Relaxed structures: amorphous Sn55In23Zn13Hf9 oxide

A learned potential made each cell by melting and quenching, and DFT then relaxed it at 0 K.

A cell of the glass, with its volume free (Hf3In8O63Sn20Zn5), relaxed in r2SCAN+rVV10:
99
Lattice="10.7151 0 0 0 10.7151 0 0 0 10.7151" pbc="T T T"
O 6.329 4.822 0.298
Sn 6.461 9.494 0.441
Zn 4.324 4.662 0.507
In 9.818 1.398 0.575
O 2.266 4.43 0.616
O 2.583 7.889 0.591
In 6.435 2.554 1.034
O 10.605 8.419 0.978
O 4.144 2.569 1.064
O 0.858 2.386 1.26
O 2.095 10.675 1.324
O 4.611 9.084 1.469
Hf 9.662 6.593 1.566
O 8.362 1.957 1.937
O 1.142 6.152 2.012
O 6.014 0.792 2.245
O 9.829 0.018 2.299
O 9.697 4.525 2.266
Zn 6.377 5.541 2.288
Sn 0.982 4.118 2.354
O 4.434 5.405 2.438
O 7.856 6.617 2.423
In 3.568 7.32 2.368
O 7.127 9.259 2.37
Sn 0.777 9.709 2.477
O 6.733 3.743 2.751
Zn 3.847 1.96 2.883
Sn 7.98 0.192 3.189
Sn 5.176 9.914 3.233
O 2.031 8.421 3.31
O 2.481 3.37 3.538
O 10.058 7.53 3.478
Sn 8.547 3.416 3.551
O 3.598 0.291 3.818
O 5.038 8.015 3.831
O 0.637 5.015 4.338
Zn 8.398 6.818 4.262
Sn 1.067 6.94 4.262
O 10.36 2.636 4.36
Sn 3.966 4.524 4.415
O 0.963 10.611 4.367
O 4.902 2.758 4.454
O 3.042 6.371 4.484
O 7.85 1.757 4.596
O 6.202 10.459 4.846
O 8.257 4.861 4.919
O 8.769 9.931 4.909
In 10.07 0.776 5.382
O 5.415 5.611 5.386
Sn 2.603 0.149 5.578
Sn 6.005 1.613 5.686
Sn 0.956 3.598 5.685
Sn 4.486 7.471 5.659
O 3.053 8.912 5.888
O 7.944 7.106 6.105
O 2.903 4.173 6.232
O 0.633 7.334 6.203
O 1.431 1.745 6.357
Sn 7.083 5.148 6.531
In 7.413 9.365 6.517
O 4.185 1.029 6.63
O 6.783 3.16 6.884
O 10.337 4.233 6.993
O 5.658 8.345 7.002
O 1.229 10.116 7.145
O 6.734 0.548 7.345
O 3.39 6.755 7.263
O 9.68 1.204 7.4
In 9.665 7.006 7.371
Sn 1.905 8.248 7.51
Sn 3.415 4.892 8.104
O 5.88 5.626 8.132
O 8.839 8.802 8.068
Sn 0.784 0.951 8.288
In 7.936 1.96 8.348
O 8.546 5.456 8.349
In 4.792 1.246 8.661
O 1.487 5.29 8.678
Zn 4.759 7.7 8.679
O 3.197 8.867 8.881
Sn 10.365 4.263 8.989
O 0.494 7.735 8.984
O 3.806 3.198 9.091
O 0.992 2.72 9.178
O 2.677 0.779 9.486
Hf 7.075 6.105 9.749
O 6.407 2.059 9.751
O 9.117 2.885 9.816
O 3.716 5.989 9.822
O 10.698 0.023 9.898
Sn 9.647 8.967 9.935
O 6.075 7.801 10.113
O 5.029 10.426 10.091
Hf 1.673 6.3 10.504
O 8.171 10.279 10.525
Sn 2.444 2.5 10.62
O 10.486 5.461 10.616
O 8.596 7.247 10.564
Sn 3.183 9.743 10.682

A cell of the glass, with its volume free (Hf3In8O63Sn20Zn5), relaxed in r2SCAN+rVV10:
99
Lattice="10.8339 0 0 0 10.8339 0 0 0 10.8339" pbc="T T T"
O 2.625 1.721 0.09
O 3.227 5.128 0.285
Sn 1.267 0.288 0.606
Sn 5.881 0.443 0.583
O 3.315 7.899 0.694
O 8.624 2.98 1.037
Sn 4.616 6.411 0.975
O 0.297 6.84 1.027
Sn 2.363 3.494 1.08
O 10.189 10.438 1.208
O 7.776 0.461 1.423
O 8.34 6.669 1.44
Zn 10.781 5.031 1.573
O 5.572 4.855 1.799
Hf 9.746 8.074 1.773
O 0.635 1.848 1.937
Hf 7.696 4.662 1.923
Sn 9.46 1.554 2.098
O 2.263 10.582 2.264
O 5.365 10.55 2.388
O 5.263 7.662 2.487
O 3.429 2.648 2.648
O 1.621 4.686 2.616
In 3.628 9.051 2.551
O 9.479 4.557 2.94
O 8.502 9.204 3.065
O 6.758 3.088 3.152
Sn 4.872 3.781 3.39
O 2.142 7.813 3.505
O 10.257 7.332 3.567
Sn 7.026 10.398 3.6
In 1.981 1.27 3.717
O 7.293 5.784 3.774
O 8.651 1.09 3.878
O 4.113 5.626 3.907
Sn 2.054 5.92 4.173
Sn 5.723 6.894 4.264
Sn 9.249 5.868 4.509
O 0.246 2.155 4.576
O 6.375 8.785 4.748
Zn 9.678 8.829 4.708
O 0.304 10.229 4.652
O 3.659 9.716 4.762
O 6.166 0.715 5.058
In 7.192 2.737 5.157
O 0.301 5.526 5.162
O 3.223 1.535 5.395
O 5.262 3.592 5.367
In 1.846 8.886 5.36
Sn 9.954 0.801 5.537
Zn 0.442 3.658 5.634
O 2.361 4.256 5.697
O 8.686 4.352 5.768
O 8.901 7.335 5.892
O 2.486 6.928 5.973
O 8.554 10.048 5.98
Sn 4.506 0.073 6.159
O 6.052 6.719 6.223
O 8.478 1.911 6.511
Sn 7.323 8.354 6.532
Sn 3.712 3.095 6.654
O 0.165 1.189 7.24
O 0.92 8.968 7.219
Sn 1.96 5.632 7.385
O 6.076 9.897 7.427
O 5.015 1.732 7.488
In 7.634 0.47 7.648
O 0.307 4.335 7.577
Sn 8.872 4.635 7.725
O 3.285 10.435 7.713
O 3.79 4.781 7.834
In 5.459 5.953 8.098
O 6.874 4.36 8.161
O 2.349 2.562 8.269
O 4.272 7.753 8.264
Zn 2.524 8.589 8.447
Sn 0.332 10.424 8.398
O 7.144 7.787 8.464
O 9.193 10.133 8.614
O 9.239 3.105 8.936
O 9.263 6.139 8.87
O 1.689 6.81 8.896
Sn 0.436 2.857 9.039
In 3.743 1.223 9.171
Sn 5.493 8.864 9.295
O 7.43 0.942 9.669
O 0.041 1.084 9.936
O 1.52 9.772 9.912
In 7.277 3.049 9.951
Hf 7.999 6.832 10.184
O 4.482 10.386 10.227
O 5.804 6.875 10.268
O 9.236 8.414 10.637
Sn 8.664 10.323 10.553
O 5.388 2.234 10.685
O 6.797 9.448 10.725
O 0.733 3.928 10.774
O 7.496 4.926 10.757
Zn 1.831 6.75 10.782

A cell of the glass, with its volume free (Hf4In8O62Sn19Zn4), relaxed in r2SCAN+rVV10:
97
Lattice="10.7698 0 0 0 10.7698 0 0 0 10.7698" pbc="T T T"
O 1.208 9.42 0.154
O 9.269 10.221 0.223
In 4.598 2.568 0.252
O 6.902 7.534 0.404
O 3.896 0.557 0.626
O 10.52 3.494 0.722
In 8.417 3.375 0.986
In 2.253 7.788 1.04
Zn 0.145 5.343 1.076
Zn 10.682 0.123 1.346
O 6.44 2.629 1.312
O 8.896 5.483 1.348
O 6.777 10.595 1.333
In 8.304 8.639 1.45
In 5.21 7.006 1.691
O 9.357 1.704 1.978
O 4.068 3.604 2.139
O 3.152 9.266 2.274
Hf 4.801 10.45 2.338
O 6.406 5.521 2.444
O 3.226 6.518 2.43
O 0.88 4.678 2.705
Sn 7.873 0.807 2.837
In 0.401 2.604 2.82
O 0.929 0.554 2.904
O 9.034 9.966 2.876
Sn 5.842 3.685 3.042
O 5.674 8.668 2.975
O 7.943 3.555 3.172
O 8.425 7.519 3.291
Sn 2.788 4.823 3.399
Sn 8.332 5.524 3.354
O 0.662 8.423 3.358
O 6.037 0.9 3.616
Hf 1.976 9.9 3.84
O 3.684 0.404 3.886
O 2.27 2.917 3.916
Zn 6.663 7.958 4.408
O 4.537 4.98 4.466
In 9.567 8.986 4.583
O 8.24 0.722 4.88
O 10.493 2.522 4.946
O 9.568 5.141 4.948
Zn 1.135 7.157 4.853
O 6.087 3.11 5.01
O 7.079 6.084 5.033
O 1.776 5.418 5.126
Sn 3.041 1.807 5.293
O 2.215 8.663 5.576
O 1.803 0.382 5.703
Sn 6.425 1.212 5.666
O 10.281 7.554 5.837
Sn 0.417 4.14 5.914
Sn 5.802 4.89 6.026
O 7.755 8.325 5.975
O 10.273 10.226 6.178
Sn 9.575 1.311 6.32
Hf 8.788 6.394 6.476
O 4.573 1.605 6.554
O 2.219 3.18 6.606
O 5.958 10.285 6.725
O 7.706 1.884 7.14
O 7.583 4.672 7.084
Sn 1.392 9.674 7.068
O 10.557 5.451 7.358
O 10.363 2.625 7.593
O 5.063 4.152 7.72
O 5.602 7.092 7.698
Sn 6.916 8.709 7.805
O 2.978 5.818 8.106
Sn 4.792 0.398 8.244
Sn 3.095 3.663 8.334
O 0.715 8.076 8.325
O 8.288 7.138 8.352
O 3.112 10.004 8.385
O 8.485 9.844 8.528
Hf 7.326 3.418 8.613
O 0.559 10.691 8.627
Sn 1.102 6.116 8.736
O 3.315 1.749 9.071
O 1.264 4.06 9.146
Sn 4.755 6.048 9.219
O 5.973 1.823 9.3
O 5.894 9.798 9.285
O 8.93 4.458 9.541
Sn 10.187 9.173 9.511
Sn 10.561 2.761 9.625
O 6.502 5.072 9.814
O 8.556 2.093 9.867
Sn 2.233 0.183 10.03
In 7.468 0.274 10.081
O 3.931 4.288 10.073
Sn 8.156 6.254 10.204
O 1.207 6.383 10.692
O 4.112 7.282 10.674
O 9.588 7.629 10.698
O 0.893 1.435 10.753

A cell of the glass, with its volume free (Hf3In8O63Sn20Zn5), relaxed in r2SCAN+rVV10:
99
Lattice="10.9714 0 0 0 10.9714 0 0 0 10.9714" pbc="T T T"
O 0.988 0.614 0.056
O 3.083 2.728 0.117
O 5.862 5.67 0.207
Sn 7.814 1.983 0.647
O 9.043 6.59 0.598
O 3.991 0.344 0.848
O 8.738 3.777 1.05
O 6.816 0.136 1.057
O 0.383 5.351 1.209
O 1.14 8.345 1.161
O 9.358 0.736 1.476
Sn 5.226 9.88 1.543
Sn 2.334 1.277 1.568
Sn 8.346 9.909 1.767
Sn 10.478 7.106 1.98
O 0.85 2.42 2.187
O 6.727 8.497 2.157
O 6.863 2.534 2.378
O 9.729 8.826 2.626
O 3.643 9.442 2.706
O 1.038 10.868 2.714
Sn 0.252 4.189 2.874
In 8.066 4.309 3.035
Sn 1.726 9 2.96
Sn 10.376 1.154 3.159
O 9.821 5.663 3.332
O 3.41 1.341 3.369
O 5.753 10.702 3.406
O 9.706 3.028 3.46
O 0.979 7.243 3.539
O 8.482 0.127 3.842
Sn 6.866 1.353 3.967
O 6.651 5.551 3.962
In 6.26 7.614 4.108
O 1.664 4.168 4.312
Zn 3.31 2.87 4.551
Hf 4.15 10.647 4.625
O 7.496 3.024 4.887
O 2.261 9.553 4.874
O 10.941 1.312 5.04
O 4.655 8.609 4.972
In 0.982 6.1 5.298
O 5.541 1.077 5.506
O 7.56 8.331 5.464
Zn 0.786 10.686 5.52
Zn 8.506 9.994 5.595
O 4.548 3.859 5.666
O 3.06 6.377 5.702
Sn 6.529 4.501 5.777
O 10.317 9.449 5.784
O 2.525 1.599 5.947
O 10.746 4.664 6.106
In 0.793 2.857 6.205
Sn 3.109 8.315 6.376
O 8.209 5.419 6.531
O 5.648 6.111 6.647
O 4.12 10.212 6.828
O 1.124 7.465 6.917
O 7.79 0.205 7.122
Sn 3.896 5.163 7.087
In 7.412 7.306 7.267
O 1.504 10.136 7.324
Sn 6.202 1.381 7.424
O 6.711 3.337 7.586
Hf 2.8 0.646 7.691
O 10.23 2.559 7.707
O 2.13 4.314 7.657
Sn 9.49 4.436 7.667
Sn 10.837 8.964 7.654
O 8.95 8.558 8.073
O 4.372 1.855 8.199
O 3.719 7.738 8.209
O 6.585 8.808 8.5
O 1.574 1.869 8.708
Zn 1.328 6.574 8.814
O 10.248 10.614 8.849
O 4.562 4.661 8.937
O 10.582 5.581 8.946
Sn 4.779 9.314 8.98
Hf 8.136 10.218 9.01
O 7.334 6.29 9.106
O 6.057 0.177 9.195
O 8.541 3.99 9.43
O 0.61 8.245 9.387
Sn 10.631 1.51 9.491
Sn 6.534 4.488 9.463
O 3.198 10.439 9.463
Sn 2.043 3.676 9.635
O 8.644 1.193 9.95
O 2.318 5.598 10.182
In 4.677 1.528 10.274
O 0.167 3.297 10.38
In 1.405 9.676 10.496
O 6.279 2.793 10.554
Zn 4.115 5.856 10.58
Sn 9.852 4.903 10.737
O 8.242 9.209 10.832
In 7.093 7.408 10.884
O 5.11 8.631 10.896

A cell of the glass, with its volume free (Hf3In10O65Sn20Zn4), relaxed in r2SCAN+rVV10:
102
Lattice="11.0201 0 0 0 11.0201 0 0 0 11.0201" pbc="T T T"
O 6.394 3.319 0.038
O 1.023 3.541 0.173
In 2.086 5.379 0.27
O 0.169 9.424 0.335
Sn 2.443 2.186 0.494
Zn 10.197 3 0.505
O 6.086 9.532 0.55
O 3.593 3.909 0.773
Zn 7.587 5.352 0.813
O 1.974 0.194 0.875
Sn 10.243 7.627 0.948
O 8.534 8.829 1.039
O 4.373 1.324 1.068
O 7.092 0.996 1.3
O 0.989 6.616 1.542
O 10.729 1.432 1.662
O 9.033 6.264 1.839
Sn 5.991 2.504 1.902
Sn 10.97 10.505 2.073
O 2.989 8.855 2.178
O 5.876 6.552 2.26
In 7.343 10.195 2.304
O 10.233 3.853 2.46
O 7.016 4.138 2.494
In 3.325 10.932 2.545
O 2.254 2.307 2.647
Sn 4.667 7.973 2.85
O 10.844 8.567 2.755
O 9.236 10.6 3.072
O 5.358 9.857 3.243
Sn 1.511 7.671 3.292
Sn 0.242 2.405 3.363
Sn 9.583 5.397 3.518
O 3.184 6.619 3.539
O 1.287 10.966 3.506
O 5.123 2.138 3.676
Sn 6.167 5.313 3.912
Sn 3.279 2.97 4.275
O 7.267 0.29 4.449
O 4.317 4.682 4.402
O 0.108 6.449 4.427
O 3.475 0.48 4.603
O 1.312 3.688 4.592
O 7.963 6.063 4.565
O 10.178 1.603 4.816
O 5.414 7.267 4.784
O 2.307 8.546 5
Sn 9.14 10.838 5.109
Sn 5.444 0.398 5.158
O 9.708 4.253 5.245
Hf 1.719 10.481 5.527
O 6.646 4.06 5.59
Sn 3.63 6.624 5.608
O 8.631 8.896 5.56
O 10.873 9.921 5.556
Sn 0.464 5.021 5.993
Zn 10.362 8.057 6.137
In 6.829 8.251 6.073
O 3.305 2.969 6.244
O 5.575 9.83 6.425
Hf 8.167 5.04 6.548
O 2.028 6.021 6.566
O 1.311 1.218 6.652
O 5.303 1.527 6.788
In 10.498 2.23 6.86
Sn 5.163 3.543 6.945
O 9.043 0.709 7.022
O 4.664 5.465 6.957
O 9.949 6.12 7.042
O 3.012 10.566 7.113
O 7.23 6.661 7.291
O 3.898 7.775 7.342
O 0.557 8.222 7.64
O 0.461 3.888 7.664
Hf 3.042 1.503 7.795
O 8.853 3.59 7.806
Sn 4.378 9.57 8.147
O 6.445 4.225 8.495
In 2.154 7.174 8.46
In 5.512 6.543 8.567
O 4.034 3.053 8.683
Zn 10.224 8.545 8.889
O 10.879 10.538 8.94
Sn 8.999 0.245 8.969
In 10.266 5.229 9.048
O 5.886 8.563 8.985
O 4.378 0.268 9.148
O 8.406 9.392 9.095
O 7.146 1.12 9.259
Sn 7.825 3.039 9.511
O 2.757 9.022 9.504
O 2.007 1.363 9.599
O 0.952 6.11 9.746
O 3.737 6.044 9.816
O 9.534 1.906 9.935
In 4.796 4.265 10.132
O 9.518 7.177 10.12
Sn 1.486 10.425 10.064
O 6.698 6.425 10.452
Sn 7.342 8.327 10.479
O 8.972 4.376 10.569
In 5.75 0.36 10.656

A cell of the glass, with its volume free (Hf3In8O63Sn20Zn5), relaxed in r2SCAN+rVV10:
99
Lattice="10.8414 0 0 0 10.8414 0 0 0 10.8414" pbc="T T T"
O 3.382 4.672 0.051
O 0.556 1.071 0.236
Sn 7.057 2.178 0.254
Zn 9.676 0.159 0.396
O 6.738 9.037 0.533
Sn 5.111 5.378 0.76
O 9.032 7.452 0.831
O 3.184 9.845 0.84
O 2.264 7.383 1.049
O 7.098 5.844 1.054
O 0.371 5.471 1.169
O 10.767 9.556 1.345
O 8.109 0.792 1.401
In 0.807 2.778 1.409
O 4.998 7.238 1.406
Sn 9.087 5.072 1.522
O 5.523 1.659 1.645
O 8.004 3.324 1.647
In 0.22 7.511 1.658
Hf 7.094 7.665 2.09
Sn 3.558 8.482 2.224
In 6.505 10.686 2.327
O 5.038 4.407 2.526
O 10.571 1.302 2.654
O 2.351 2.972 2.781
O 10.233 3.732 2.782
Sn 4.287 2.588 2.972
O 5.313 9.161 3.022
O 8.829 6.327 3.084
O 8.001 9.157 3.135
Sn 0.416 10.308 3.068
Sn 8.801 2.199 3.215
O 2.289 9.899 3.601
O 0.344 8.116 3.719
O 4.405 0.821 3.988
O 6.268 6.926 3.961
O 3.401 7.491 4.006
O 7.515 0.842 4.058
O 7.684 3.559 4.293
In 0.891 3.452 4.409
In 6.068 4.911 4.362
O 0.875 5.565 4.519
O 10.077 10.492 4.616
Sn 9.972 6.683 4.72
O 4.83 3.238 4.899
O 1.447 1.462 4.963
Sn 5.166 8.296 4.987
Hf 8.248 9.758 5.057
Sn 2.969 0.21 5.324
O 9.838 2.433 5.348
Sn 1.934 8.197 5.338
In 5.93 1.266 5.507
O 6.302 9.904 5.492
O 8.544 7.857 5.597
O 3.659 9.24 5.915
O 9.715 5.192 6.103
Sn 10.778 0.753 6.22
Sn 8.321 3.652 6.22
O 1.358 10.09 6.227
O 1.811 3.727 6.304
O 6.839 5.08 6.333
O 0.332 7.436 6.316
Zn 3.635 3.175 6.537
O 2.783 6.575 6.51
Sn 1.009 5.512 6.679
O 4.128 1.157 6.761
Zn 7.467 6.847 6.807
O 5.531 7.406 6.839
O 7.258 1.944 6.929
O 9.043 10.742 6.864
O 4.214 4.356 7.944
Sn 4.208 6.329 7.909
O 0.294 1.739 8.003
O 8.488 3.981 8.147
O 6.679 9.843 8.185
Sn 7.917 0.564 8.436
O 0.547 5.204 8.578
Zn 4.679 0.241 8.652
O 7.969 7.277 8.797
O 1.549 10.001 9.023
In 10.187 3.424 9.157
O 4.311 9.151 9.237
O 2.826 6.858 9.292
Sn 1.558 1.066 9.418
O 3.435 1.591 9.427
In 7.395 5.204 9.405
O 5.596 6.441 9.493
Hf 6.171 8.541 9.549
O 6.261 1.073 9.619
Zn 4.143 3.335 9.593
O 9.099 10.008 9.639
O 8.774 1.856 9.822
Sn 9.489 8.106 9.833
O 0.513 7.589 10.09
Sn 2.488 8.714 10.158
O 1.14 3.458 10.315
Sn 1.569 5.56 10.335
O 5.984 3.831 10.392
O 9.168 4.82 10.419
